Relaxed structures from a DFT study of the reaction Si3H8(g) → Si2H5* + SiH3* (dissociative adsorption; the two halves go to facing atoms of two dimer rows) at whichever two nearby dimer atoms give the lowest path (bare Si and bare Si) on clean Si(001)-2×1

They can include metastable forms and reference structures, such as a clean host or a free molecule. Learned potentials proposed many of the starting structures, and made any amorphous part.

A slab (H40Si115), relaxed in r2SCAN+rVV10 with the first 64 atoms held:
155
Lattice="15.3748 0 0 0 15.3748 0 0 0 27.5" pbc="T T F"
H 1.922 0.789 6
H 5.766 0.789 6
H 9.609 0.789 6
H 13.453 0.789 6
H 1.922 3.055 6
H 5.766 3.055 6
H 9.609 3.055 6
H 13.453 3.055 6
H 1.922 4.633 6
H 5.766 4.633 6
H 9.609 4.633 6
H 13.453 4.633 6
H 1.922 6.899 6
H 5.766 6.899 6
H 9.609 6.899 6
H 13.453 6.899 6
H 1.922 8.476 6
H 5.766 8.476 6
H 9.609 8.476 6
H 13.453 8.476 6
H 1.922 10.742 6
H 5.766 10.742 6
H 9.609 10.742 6
H 13.453 10.742 6
H 1.922 12.32 6
H 5.766 12.32 6
H 9.609 12.32 6
H 13.453 12.32 6
H 1.922 14.586 6
H 5.766 14.586 6
H 9.609 14.586 6
H 13.453 14.586 6
Si 1.922 1.922 6.968
Si 5.766 1.922 6.968
Si 9.609 1.922 6.968
Si 13.453 1.922 6.968
Si 1.922 5.766 6.968
Si 5.766 5.766 6.968
Si 9.609 5.766 6.968
Si 13.453 5.766 6.968
Si 1.922 9.609 6.968
Si 5.766 9.609 6.968
Si 9.609 9.609 6.968
Si 13.453 9.609 6.968
Si 1.922 13.453 6.968
Si 5.766 13.453 6.968
Si 9.609 13.453 6.968
Si 13.453 13.453 6.968
Si 0 1.922 8.327
Si 3.844 1.922 8.327
Si 7.687 1.922 8.327
Si 11.531 1.922 8.327
Si 0 5.766 8.327
Si 3.844 5.766 8.327
Si 7.687 5.766 8.327
Si 11.531 5.766 8.327
Si 0 9.609 8.327
Si 3.844 9.609 8.327
Si 7.687 9.609 8.327
Si 11.531 9.609 8.327
Si 0 13.453 8.327
Si 3.844 13.453 8.327
Si 7.687 13.453 8.327
Si 11.531 13.453 8.327
Si 3.86 0 9.687
Si 7.624 0 9.685
Si 11.545 0 9.683
Si 15.309 0 9.682
Si 3.911 3.844 9.684
Si 7.67 3.843 9.687
Si 11.59 3.844 9.682
Si 15.359 3.844 9.685
Si 3.866 7.687 9.681
Si 7.623 7.687 9.681
Si 11.545 7.687 9.682
Si 15.311 7.687 9.679
Si 3.911 11.531 9.684
Si 7.67 11.532 9.687
Si 11.59 11.53 9.682
Si 15.359 11.531 9.685
Si 1.888 0 10.941
Si 9.58 0 10.944
Si 1.956 3.844 10.94
Si 9.637 3.845 10.945
Si 1.897 7.687 10.927
Si 9.577 7.687 10.938
Si 1.956 11.531 10.94
Si 9.637 11.53 10.945
Si 5.735 0 11.146
Si 13.421 0 11.139
Si 5.795 3.845 11.149
Si 13.479 3.844 11.136
Si 5.738 7.687 11.143
Si 13.424 7.687 11.134
Si 5.795 11.529 11.149
Si 13.479 11.531 11.136
Si 1.919 1.922 12.269
Si 9.613 1.922 12.271
Si 1.929 5.772 12.258
Si 9.609 5.767 12.265
Si 1.929 9.602 12.257
Si 9.609 9.608 12.264
Si 1.919 13.452 12.27
Si 9.612 13.453 12.272
Si 13.448 1.923 12.545
Si 13.448 5.766 12.539
Si 13.448 9.609 12.54
Si 13.448 13.451 12.544
Si 5.765 1.921 12.558
Si 5.776 5.77 12.557
Si 5.776 9.604 12.558
Si 5.765 13.454 12.557
Si 0.097 1.814 13.799
Si 7.799 1.814 13.805
Si 3.732 2.028 13.81
Si 11.429 2.034 13.808
Si 3.739 5.663 13.804
Si 11.415 5.674 13.777
Si 0.106 5.874 13.776
Si 7.806 5.896 13.813
Si 0.107 9.5 13.776
Si 7.806 9.477 13.813
Si 3.739 9.713 13.803
Si 11.414 9.702 13.776
Si 3.732 13.349 13.81
Si 11.429 13.341 13.809
Si 0.097 13.559 13.799
Si 7.798 13.559 13.806
Si 2.834 0.001 14.54
Si 10.555 0 14.542
Si 0.977 3.846 14.527
Si 8.672 3.856 14.52
Si 2.851 7.688 14.546
Si 0.978 11.527 14.527
Si 8.671 11.518 14.521
Si 10.628 7.688 14.69
Si 10.894 3.864 15.238
Si 0.605 7.687 15.241
Si 10.893 11.511 15.238
Si 0.607 -0.001 15.261
Si 8.332 0 15.259
Si 3.196 3.848 15.259
Si 8.31 7.687 15.325
Si 3.197 11.528 15.258
H 13.857 5.208 16.202
H 11.491 7.688 16.245
H 13.855 10.17 16.198
Si 12.349 7.69 17.55
Si 13.573 5.684 17.579
Si 13.573 9.695 17.576
H 12.8 4.656 18.316
H 14.852 5.954 18.285
H 14.853 9.425 18.279
H 12.801 10.724 18.313
H 11.289 7.691 18.593

A slab (H40Si115), relaxed in r2SCAN+rVV10 with the first 64 atoms held:
155
Lattice="15.3748 0 0 0 15.3748 0 0 0 27.5" pbc="T T F"
H 1.922 0.789 6
H 5.766 0.789 6
H 9.609 0.789 6
H 13.453 0.789 6
H 1.922 3.055 6
H 5.766 3.055 6
H 9.609 3.055 6
H 13.453 3.055 6
H 1.922 4.633 6
H 5.766 4.633 6
H 9.609 4.633 6
H 13.453 4.633 6
H 1.922 6.899 6
H 5.766 6.899 6
H 9.609 6.899 6
H 13.453 6.899 6
H 1.922 8.476 6
H 5.766 8.476 6
H 9.609 8.476 6
H 13.453 8.476 6
H 1.922 10.742 6
H 5.766 10.742 6
H 9.609 10.742 6
H 13.453 10.742 6
H 1.922 12.32 6
H 5.766 12.32 6
H 9.609 12.32 6
H 13.453 12.32 6
H 1.922 14.586 6
H 5.766 14.586 6
H 9.609 14.586 6
H 13.453 14.586 6
Si 1.922 1.922 6.968
Si 5.766 1.922 6.968
Si 9.609 1.922 6.968
Si 13.453 1.922 6.968
Si 1.922 5.766 6.968
Si 5.766 5.766 6.968
Si 9.609 5.766 6.968
Si 13.453 5.766 6.968
Si 1.922 9.609 6.968
Si 5.766 9.609 6.968
Si 9.609 9.609 6.968
Si 13.453 9.609 6.968
Si 1.922 13.453 6.968
Si 5.766 13.453 6.968
Si 9.609 13.453 6.968
Si 13.453 13.453 6.968
Si 0 1.922 8.327
Si 3.844 1.922 8.327
Si 7.687 1.922 8.327
Si 11.531 1.922 8.327
Si 0 5.766 8.327
Si 3.844 5.766 8.327
Si 7.687 5.766 8.327
Si 11.531 5.766 8.327
Si 0 9.609 8.327
Si 3.844 9.609 8.327
Si 7.687 9.609 8.327
Si 11.531 9.609 8.327
Si 0 13.453 8.327
Si 3.844 13.453 8.327
Si 7.687 13.453 8.327
Si 11.531 13.453 8.327
Si 3.861 -0.001 9.687
Si 7.625 -0.001 9.684
Si 11.544 -0.001 9.689
Si 15.309 0.001 9.682
Si 3.907 3.843 9.681
Si 7.672 3.844 9.685
Si 11.591 3.844 9.686
Si 15.357 3.844 9.686
Si 3.86 7.687 9.683
Si 7.628 7.688 9.682
Si 11.553 7.685 9.683
Si 15.311 7.687 9.681
Si 3.909 11.532 9.679
Si 7.674 11.53 9.685
Si 11.596 11.532 9.681
Si 15.357 11.532 9.683
Si 1.889 0.002 10.94
Si 1.953 3.846 10.939
Si 9.637 3.842 10.949
Si 1.89 7.689 10.939
Si 9.587 7.682 10.938
Si 1.953 11.536 10.934
Si 9.644 11.527 10.942
Si 9.576 15.365 10.951
Si 13.424 0.003 11.142
Si 5.793 3.841 11.139
Si 13.479 3.845 11.144
Si 5.738 7.688 11.136
Si 13.427 7.688 11.142
Si 5.794 11.533 11.137
Si 13.482 11.534 11.14
Si 5.739 15.371 11.143
Si 1.921 1.925 12.266
Si 9.604 1.917 12.273
Si 1.921 5.768 12.268
Si 9.601 5.768 12.275
Si 1.921 9.616 12.259
Si 9.621 9.597 12.257
Si 9.601 13.441 12.278
Si 1.921 13.454 12.266
Si 5.766 1.92 12.549
Si 5.762 5.765 12.541
Si 5.768 9.611 12.54
Si 13.452 9.612 12.547
Si 13.448 13.456 12.547
Si 13.448 1.925 12.555
Si 13.452 5.767 12.553
Si 5.771 13.449 12.554
Si 0.107 1.82 13.803
Si 7.788 1.808 13.808
Si 3.739 2.031 13.8
Si 11.418 2.031 13.808
Si 3.74 5.661 13.799
Si 11.421 5.672 13.804
Si 0.107 5.873 13.807
Si 7.777 5.875 13.804
Si 0.108 9.508 13.797
Si 7.813 9.507 13.752
Si 3.738 9.722 13.787
Si 11.432 9.736 13.807
Si 3.74 13.349 13.798
Si 11.422 13.348 13.801
Si 7.801 13.537 13.807
Si 0.103 13.561 13.802
Si 2.855 0.002 14.534
Si 1 3.846 14.537
Si 8.656 3.845 14.54
Si 2.862 7.693 14.53
Si 10.554 7.709 14.535
Si 0.991 11.535 14.538
Si 10.533 15.372 14.53
Si 8.598 11.507 14.705
Si 10.88 3.853 15.249
Si 8.309 7.706 15.235
Si 0.632 0.002 15.257
Si 3.225 3.847 15.261
Si 0.639 7.695 15.255
Si 3.222 11.532 15.253
Si 10.926 11.544 15.286
Si 8.313 15.361 15.256
H 5.448 8.994 16.164
H 7.772 11.422 16.241
H 10.613 9.139 17.044
Si 5.901 9.23 17.558
Si 7.774 10.65 17.614
H 6.286 7.946 18.192
Si 9.84 9.686 18.183
H 4.798 9.86 18.329
H 7.535 11.833 18.486
H 10.645 10.675 18.938
H 9.464 8.565 19.089

A slab (H43Si115, net moment 1 μB), relaxed in r2SCAN+rVV10 with the first 64 atoms held:
158
Lattice="15.3748 0 0 0 15.3748 0 0 0 27.5" pbc="T T F"
H 1.922 0.789 6
H 5.766 0.789 6
H 9.609 0.789 6
H 13.453 0.789 6
H 1.922 3.055 6
H 5.766 3.055 6
H 9.609 3.055 6
H 13.453 3.055 6
H 1.922 4.633 6
H 5.766 4.633 6
H 9.609 4.633 6
H 13.453 4.633 6
H 1.922 6.899 6
H 5.766 6.899 6
H 9.609 6.899 6
H 13.453 6.899 6
H 1.922 8.476 6
H 5.766 8.476 6
H 9.609 8.476 6
H 13.453 8.476 6
H 1.922 10.742 6
H 5.766 10.742 6
H 9.609 10.742 6
H 13.453 10.742 6
H 1.922 12.32 6
H 5.766 12.32 6
H 9.609 12.32 6
H 13.453 12.32 6
H 1.922 14.586 6
H 5.766 14.586 6
H 9.609 14.586 6
H 13.453 14.586 6
Si 1.922 1.922 6.968
Si 5.766 1.922 6.968
Si 9.609 1.922 6.968
Si 13.453 1.922 6.968
Si 1.922 5.766 6.968
Si 5.766 5.766 6.968
Si 9.609 5.766 6.968
Si 13.453 5.766 6.968
Si 1.922 9.609 6.968
Si 5.766 9.609 6.968
Si 9.609 9.609 6.968
Si 13.453 9.609 6.968
Si 1.922 13.453 6.968
Si 5.766 13.453 6.968
Si 9.609 13.453 6.968
Si 13.453 13.453 6.968
Si 0 1.922 8.327
Si 3.844 1.922 8.327
Si 7.687 1.922 8.327
Si 11.531 1.922 8.327
Si 0 5.766 8.327
Si 3.844 5.766 8.327
Si 7.687 5.766 8.327
Si 11.531 5.766 8.327
Si 0 9.609 8.327
Si 3.844 9.609 8.327
Si 7.687 9.609 8.327
Si 11.531 9.609 8.327
Si 0 13.453 8.327
Si 3.844 13.453 8.327
Si 7.687 13.453 8.327
Si 11.531 13.453 8.327
Si 3.863 -0.001 9.691
Si 7.638 0.003 9.696
Si 11.539 0.004 9.699
Si 3.893 3.841 9.679
Si 7.659 3.843 9.678
Si 11.579 3.838 9.678
Si 15.356 3.839 9.679
Si 3.874 7.69 9.673
Si 7.637 7.686 9.678
Si 11.565 7.689 9.67
Si 15.329 7.69 9.669
Si 3.9 11.53 9.689
Si 7.668 11.53 9.693
Si 11.568 11.532 9.695
Si 15.352 11.533 9.69
Si 15.313 15.373 9.681
Si 1.94 3.839 10.947
Si 9.62 3.831 10.937
Si 1.91 7.691 10.924
Si 9.603 7.698 10.923
Si 1.889 15.37 10.945
Si 9.58 0.009 10.989
Si 1.945 11.528 10.955
Si 9.617 11.541 10.983
Si 5.78 3.832 11.129
Si 13.473 3.822 11.119
Si 5.748 7.698 11.129
Si 13.448 7.699 11.114
Si 5.789 11.534 11.148
Si 13.466 11.549 11.137
Si 5.744 15.366 11.148
Si 13.433 15.363 11.14
Si 1.957 5.773 12.24
Si 9.65 5.768 12.21
Si 1.924 1.917 12.276
Si 9.611 1.951 12.31
Si 1.961 9.597 12.261
Si 9.628 9.593 12.274
Si 1.925 13.453 12.285
Si 9.623 13.46 12.322
Si 13.467 1.91 12.542
Si 5.729 5.766 12.509
Si 13.472 5.758 12.482
Si 13.436 9.62 12.52
Si 5.77 1.918 12.55
Si 5.75 9.608 12.557
Si 5.786 13.449 12.568
Si 13.441 13.457 12.573
Si 0.114 5.793 13.731
Si 7.801 5.808 13.662
Si 11.456 5.768 13.716
Si 0.102 9.58 13.736
Si 0.109 1.793 13.818
Si 7.783 1.773 13.827
Si 11.443 1.888 13.785
Si 3.746 2.012 13.802
Si 3.714 5.707 13.785
Si 7.794 9.578 13.788
Si 3.721 9.659 13.815
Si 11.418 9.675 13.783
Si 3.752 13.349 13.812
Si 11.417 13.413 13.836
Si 0.103 13.572 13.818
Si 7.801 13.589 13.848
Si 1.037 3.803 14.526
Si 1.033 11.565 14.534
Si 8.72 11.577 14.558
Si 2.859 15.367 14.554
Si 8.487 3.831 14.676
Si 10.87 3.852 14.944
Si 10.896 7.689 14.933
Si 10.687 15.363 14.919
Si 8.495 7.645 14.968
Si 0.773 7.688 14.968
Si 3.171 7.673 14.986
Si 3.252 3.856 15.221
Si 3.244 11.514 15.238
Si 10.937 11.522 15.192
Si 8.314 0.009 15.33
Si 0.633 15.369 15.284
H 7.867 4.114 16.323
H 11.393 7.636 16.341
H 0.2 7.679 16.345
H 11.244 3.909 16.388
Si 7.98 7.266 17.225
Si 3.73 7.461 17.258
H 4.751 6.395 17.43
Si 7.874 4.952 17.662
H 6.705 7.86 17.693
H 4.262 8.729 17.822
H 2.527 7.063 18.032
H 9.08 7.772 18.089
H 6.619 4.47 18.287
H 9.058 4.4 18.36

A slab (H40Si115), relaxed in r2SCAN+rVV10 with the first 64 atoms held:
155
Lattice="15.3748 0 0 0 15.3748 0 0 0 27.5" pbc="T T F"
H 1.922 0.789 6
H 5.766 0.789 6
H 9.609 0.789 6
H 13.453 0.789 6
H 1.922 3.055 6
H 5.766 3.055 6
H 9.609 3.055 6
H 13.453 3.055 6
H 1.922 4.633 6
H 5.766 4.633 6
H 9.609 4.633 6
H 13.453 4.633 6
H 1.922 6.899 6
H 5.766 6.899 6
H 9.609 6.899 6
H 13.453 6.899 6
H 1.922 8.476 6
H 5.766 8.476 6
H 9.609 8.476 6
H 13.453 8.476 6
H 1.922 10.742 6
H 5.766 10.742 6
H 9.609 10.742 6
H 13.453 10.742 6
H 1.922 12.32 6
H 5.766 12.32 6
H 9.609 12.32 6
H 13.453 12.32 6
H 1.922 14.586 6
H 5.766 14.586 6
H 9.609 14.586 6
H 13.453 14.586 6
Si 1.922 1.922 6.968
Si 5.766 1.922 6.968
Si 9.609 1.922 6.968
Si 13.453 1.922 6.968
Si 1.922 5.766 6.968
Si 5.766 5.766 6.968
Si 9.609 5.766 6.968
Si 13.453 5.766 6.968
Si 1.922 9.609 6.968
Si 5.766 9.609 6.968
Si 9.609 9.609 6.968
Si 13.453 9.609 6.968
Si 1.922 13.453 6.968
Si 5.766 13.453 6.968
Si 9.609 13.453 6.968
Si 13.453 13.453 6.968
Si 0 1.922 8.327
Si 3.844 1.922 8.327
Si 7.687 1.922 8.327
Si 11.531 1.922 8.327
Si 0 5.766 8.327
Si 3.844 5.766 8.327
Si 7.687 5.766 8.327
Si 11.531 5.766 8.327
Si 0 9.609 8.327
Si 3.844 9.609 8.327
Si 7.687 9.609 8.327
Si 11.531 9.609 8.327
Si 0 13.453 8.327
Si 3.844 13.453 8.327
Si 7.687 13.453 8.327
Si 11.531 13.453 8.327
Si 3.863 0.001 9.69
Si 7.627 0.002 9.687
Si 11.541 0.002 9.693
Si 15.309 0.001 9.683
Si 3.898 3.841 9.68
Si 7.668 3.84 9.681
Si 11.587 3.838 9.677
Si 15.359 3.84 9.681
Si 3.87 7.689 9.681
Si 7.638 7.688 9.683
Si 11.561 7.692 9.675
Si 15.323 7.689 9.678
Si 3.899 11.531 9.687
Si 7.664 11.531 9.687
Si 11.574 11.531 9.688
Si 15.358 11.533 9.686
Si 1.89 -0.001 10.942
Si 1.945 3.842 10.948
Si 9.634 3.831 10.939
Si 1.903 7.688 10.937
Si 9.602 7.691 10.933
Si 9.574 0.009 10.961
Si 1.946 11.526 10.956
Si 9.619 11.523 10.965
Si 5.743 0.003 11.15
Si 13.424 0.006 11.146
Si 5.785 3.834 11.129
Si 13.479 3.829 11.122
Si 5.75 7.691 11.137
Si 13.438 7.689 11.128
Si 5.789 11.533 11.145
Si 13.472 11.547 11.127
Si 9.667 5.765 12.224
Si 1.922 1.918 12.274
Si 9.607 1.93 12.299
Si 1.959 5.77 12.258
Si 1.962 9.597 12.273
Si 9.628 9.591 12.285
Si 1.923 13.456 12.276
Si 9.604 13.454 12.278
Si 5.747 5.756 12.522
Si 13.436 5.75 12.507
Si 13.432 9.624 12.518
Si 5.775 1.927 12.562
Si 13.447 1.927 12.559
Si 5.75 9.611 12.555
Si 5.771 13.455 12.558
Si 13.454 13.459 12.551
Si 0.089 5.786 13.739
Si 7.822 5.782 13.67
Si 0.087 9.589 13.746
Si 0.105 1.807 13.812
Si 7.802 1.837 13.83
Si 3.743 2.024 13.806
Si 11.428 2.063 13.831
Si 3.729 5.703 13.79
Si 11.432 5.662 13.767
Si 7.786 9.567 13.798
Si 3.728 9.665 13.817
Si 11.427 9.692 13.792
Si 3.742 13.353 13.809
Si 11.424 13.377 13.799
Si 0.106 13.573 13.813
Si 7.793 13.577 13.824
Si 2.853 0.002 14.547
Si 10.543 0.035 14.538
Si 1.035 3.812 14.537
Si 1.032 11.565 14.538
Si 8.72 11.569 14.55
Si 8.656 3.853 14.7
Si 10.894 7.667 14.84
Si 0.8 7.686 14.904
Si 8.512 7.631 14.958
Si 3.19 7.675 14.984
Si 3.253 3.861 15.234
Si 3.244 11.52 15.241
Si 10.935 11.537 15.224
Si 0.628 0.003 15.273
Si 8.322 0.017 15.27
Si 10.97 3.887 15.302
H 7.777 4.068 16.263
Si 8.015 7.208 17.213
Si 3.728 7.508 17.265
H 4.734 6.434 17.469
Si 7.805 4.887 17.597
H 6.764 7.835 17.707
H 4.274 8.785 17.794
H 2.513 7.15 18.039
H 9.135 7.66 18.08
H 6.498 4.49 18.178
H 8.925 4.271 18.341

A slab (H40Si115), relaxed in r2SCAN+rVV10 with the first 64 atoms held:
155
Lattice="15.3748 0 0 0 15.3748 0 0 0 27.5" pbc="T T F"
H 1.922 0.789 6
H 5.766 0.789 6
H 9.609 0.789 6
H 13.453 0.789 6
H 1.922 3.055 6
H 5.766 3.055 6
H 9.609 3.055 6
H 13.453 3.055 6
H 1.922 4.633 6
H 5.766 4.633 6
H 9.609 4.633 6
H 13.453 4.633 6
H 1.922 6.899 6
H 5.766 6.899 6
H 9.609 6.899 6
H 13.453 6.899 6
H 1.922 8.476 6
H 5.766 8.476 6
H 9.609 8.476 6
H 13.453 8.476 6
H 1.922 10.742 6
H 5.766 10.742 6
H 9.609 10.742 6
H 13.453 10.742 6
H 1.922 12.32 6
H 5.766 12.32 6
H 9.609 12.32 6
H 13.453 12.32 6
H 1.922 14.586 6
H 5.766 14.586 6
H 9.609 14.586 6
H 13.453 14.586 6
Si 1.922 1.922 6.968
Si 5.766 1.922 6.968
Si 9.609 1.922 6.968
Si 13.453 1.922 6.968
Si 1.922 5.766 6.968
Si 5.766 5.766 6.968
Si 9.609 5.766 6.968
Si 13.453 5.766 6.968
Si 1.922 9.609 6.968
Si 5.766 9.609 6.968
Si 9.609 9.609 6.968
Si 13.453 9.609 6.968
Si 1.922 13.453 6.968
Si 5.766 13.453 6.968
Si 9.609 13.453 6.968
Si 13.453 13.453 6.968
Si 0 1.922 8.327
Si 3.844 1.922 8.327
Si 7.687 1.922 8.327
Si 11.531 1.922 8.327
Si 0 5.766 8.327
Si 3.844 5.766 8.327
Si 7.687 5.766 8.327
Si 11.531 5.766 8.327
Si 0 9.609 8.327
Si 3.844 9.609 8.327
Si 7.687 9.609 8.327
Si 11.531 9.609 8.327
Si 0 13.453 8.327
Si 3.844 13.453 8.327
Si 7.687 13.453 8.327
Si 11.531 13.453 8.327
Si 3.871 0 9.691
Si 7.635 0.001 9.691
Si 11.546 0.004 9.687
Si 15.315 0.003 9.68
Si 3.898 3.84 9.674
Si 7.671 3.84 9.681
Si 11.594 3.841 9.681
Si 15.352 3.843 9.689
Si 3.867 7.69 9.685
Si 7.64 7.69 9.683
Si 11.569 7.689 9.671
Si 15.321 7.687 9.679
Si 3.902 11.532 9.681
Si 7.657 11.53 9.685
Si 11.568 11.528 9.693
Si 15.351 11.531 9.688
Si 1.895 0.001 10.939
Si 1.95 3.844 10.939
Si 9.639 3.831 10.936
Si 1.897 7.687 10.941
Si 9.613 7.688 10.921
Si 1.948 11.533 10.942
Si 9.589 0.01 10.964
Si 9.608 11.52 10.964
Si 13.427 0.016 11.136
Si 5.782 3.83 11.121
Si 13.474 3.846 11.149
Si 5.749 7.699 11.138
Si 13.439 7.679 11.134
Si 5.781 11.537 11.144
Si 13.463 11.53 11.14
Si 5.75 15.369 11.157
Si 9.666 5.764 12.211
Si 1.918 1.923 12.267
Si 9.605 1.933 12.301
Si 1.922 5.764 12.269
Si 1.92 9.609 12.267
Si 9.577 9.585 12.273
Si 1.921 13.456 12.269
Si 9.548 13.453 12.275
Si 5.746 5.755 12.505
Si 13.459 9.602 12.539
Si 13.466 13.464 12.529
Si 5.766 1.928 12.556
Si 13.438 1.927 12.565
Si 13.439 5.768 12.558
Si 5.769 9.617 12.557
Si 5.781 13.447 12.573
Si 7.818 5.781 13.647
Si 0.103 1.818 13.804
Si 7.791 1.84 13.822
Si 3.735 2.031 13.802
Si 11.418 2.071 13.847
Si 3.743 5.656 13.799
Si 11.394 5.688 13.784
Si 0.102 5.871 13.801
Si 0.105 9.498 13.803
Si 11.42 9.553 13.774
Si 3.738 9.723 13.801
Si 7.8 9.653 13.812
Si 3.739 13.347 13.802
Si 7.807 13.462 13.843
Si 11.433 13.481 13.77
Si 0.105 13.568 13.804
Si 2.852 0 14.537
Si 10.451 0.075 14.546
Si 0.99 3.846 14.542
Si 2.863 7.69 14.53
Si 0.979 11.533 14.534
Si 10.434 11.524 14.544
Si 8.639 3.855 14.701
Si 8.397 7.657 14.941
Si 10.803 7.63 14.995
Si 8.236 11.54 15.194
Si 8.244 15.359 15.228
Si 0.627 0.006 15.266
Si 3.221 3.845 15.264
Si 10.951 3.899 15.304
Si 0.64 7.683 15.257
Si 3.201 11.535 15.258
H 7.736 3.993 16.25
H 5.905 7.326 16.859
Si 7.38 7.148 16.986
H 13.017 7.247 17.241
Si 11.59 7.657 17.198
Si 7.693 4.882 17.54
H 11.459 9.028 17.759
H 10.79 6.728 18.038
H 6.54 4.265 18.242
H 8.964 4.557 18.222
H 7.854 7.919 18.167

A slab (H40Si115), relaxed in r2SCAN+rVV10 with the first 64 atoms held:
155
Lattice="15.3748 0 0 0 15.3748 0 0 0 27.5" pbc="T T F"
H 1.922 0.789 6
H 5.766 0.789 6
H 9.609 0.789 6
H 13.453 0.789 6
H 1.922 3.055 6
H 5.766 3.055 6
H 9.609 3.055 6
H 13.453 3.055 6
H 1.922 4.633 6
H 5.766 4.633 6
H 9.609 4.633 6
H 13.453 4.633 6
H 1.922 6.899 6
H 5.766 6.899 6
H 9.609 6.899 6
H 13.453 6.899 6
H 1.922 8.476 6
H 5.766 8.476 6
H 9.609 8.476 6
H 13.453 8.476 6
H 1.922 10.742 6
H 5.766 10.742 6
H 9.609 10.742 6
H 13.453 10.742 6
H 1.922 12.32 6
H 5.766 12.32 6
H 9.609 12.32 6
H 13.453 12.32 6
H 1.922 14.586 6
H 5.766 14.586 6
H 9.609 14.586 6
H 13.453 14.586 6
Si 1.922 1.922 6.968
Si 5.766 1.922 6.968
Si 9.609 1.922 6.968
Si 13.453 1.922 6.968
Si 1.922 5.766 6.968
Si 5.766 5.766 6.968
Si 9.609 5.766 6.968
Si 13.453 5.766 6.968
Si 1.922 9.609 6.968
Si 5.766 9.609 6.968
Si 9.609 9.609 6.968
Si 13.453 9.609 6.968
Si 1.922 13.453 6.968
Si 5.766 13.453 6.968
Si 9.609 13.453 6.968
Si 13.453 13.453 6.968
Si 0 1.922 8.327
Si 3.844 1.922 8.327
Si 7.687 1.922 8.327
Si 11.531 1.922 8.327
Si 0 5.766 8.327
Si 3.844 5.766 8.327
Si 7.687 5.766 8.327
Si 11.531 5.766 8.327
Si 0 9.609 8.327
Si 3.844 9.609 8.327
Si 7.687 9.609 8.327
Si 11.531 9.609 8.327
Si 0 13.453 8.327
Si 3.844 13.453 8.327
Si 7.687 13.453 8.327
Si 11.531 13.453 8.327
Si 3.871 0 9.692
Si 7.634 0.001 9.691
Si 11.545 0.004 9.687
Si 15.315 0.003 9.68
Si 3.899 3.84 9.674
Si 7.671 3.84 9.682
Si 11.594 3.841 9.681
Si 15.352 3.843 9.689
Si 3.867 7.69 9.686
Si 7.639 7.689 9.683
Si 11.569 7.689 9.671
Si 15.321 7.686 9.679
Si 3.902 11.532 9.681
Si 7.657 11.531 9.685
Si 11.568 11.528 9.693
Si 15.351 11.531 9.688
Si 1.895 0 10.94
Si 1.95 3.844 10.94
Si 9.64 3.832 10.937
Si 1.897 7.687 10.941
Si 9.612 7.688 10.922
Si 1.948 11.532 10.941
Si 9.588 0.01 10.963
Si 9.608 11.521 10.964
Si 13.427 0.016 11.135
Si 5.783 3.829 11.122
Si 13.474 3.848 11.149
Si 5.749 7.698 11.138
Si 13.438 7.679 11.134
Si 5.781 11.537 11.144
Si 13.463 11.529 11.138
Si 5.75 15.369 11.158
Si 9.667 5.765 12.214
Si 1.918 1.923 12.266
Si 9.603 1.933 12.301
Si 1.922 5.765 12.269
Si 1.919 9.609 12.268
Si 9.577 9.586 12.272
Si 1.921 13.454 12.269
Si 9.547 13.452 12.275
Si 5.747 5.754 12.506
Si 13.458 9.602 12.538
Si 13.467 13.462 12.527
Si 5.767 1.927 12.558
Si 13.438 1.928 12.563
Si 13.44 5.769 12.559
Si 5.769 9.616 12.556
Si 5.782 13.448 12.574
Si 7.819 5.78 13.65
Si 0.102 1.82 13.803
Si 7.791 1.839 13.825
Si 3.735 2.029 13.801
Si 11.419 2.073 13.843
Si 3.743 5.656 13.798
Si 11.397 5.689 13.788
Si 0.102 5.872 13.802
Si 0.104 9.497 13.804
Si 11.419 9.555 13.771
Si 3.737 9.723 13.801
Si 7.799 9.654 13.811
Si 3.739 13.346 13.804
Si 7.808 13.462 13.844
Si 11.434 13.478 13.767
Si 0.105 13.566 13.803
Si 2.847 -0.001 14.534
Si 10.456 0.075 14.542
Si 0.991 3.847 14.542
Si 2.864 7.689 14.53
Si 0.979 11.532 14.535
Si 10.434 11.525 14.546
Si 8.64 3.853 14.703
Si 8.396 7.657 14.942
Si 10.801 7.633 14.994
Si 8.235 11.539 15.195
Si 8.253 15.358 15.229
Si 0.624 0.005 15.263
Si 3.221 3.845 15.263
Si 10.953 3.896 15.303
Si 0.641 7.683 15.259
Si 3.201 11.533 15.259
H 7.741 3.994 16.259
H 5.908 7.304 16.863
Si 7.385 7.146 16.989
H 13.037 7.482 17.249
Si 11.571 7.72 17.201
Si 7.732 4.888 17.548
H 11.276 9.065 17.762
H 10.881 6.699 18.032
H 9.03 4.581 18.188
H 7.852 7.928 18.166
H 6.61 4.264 18.293
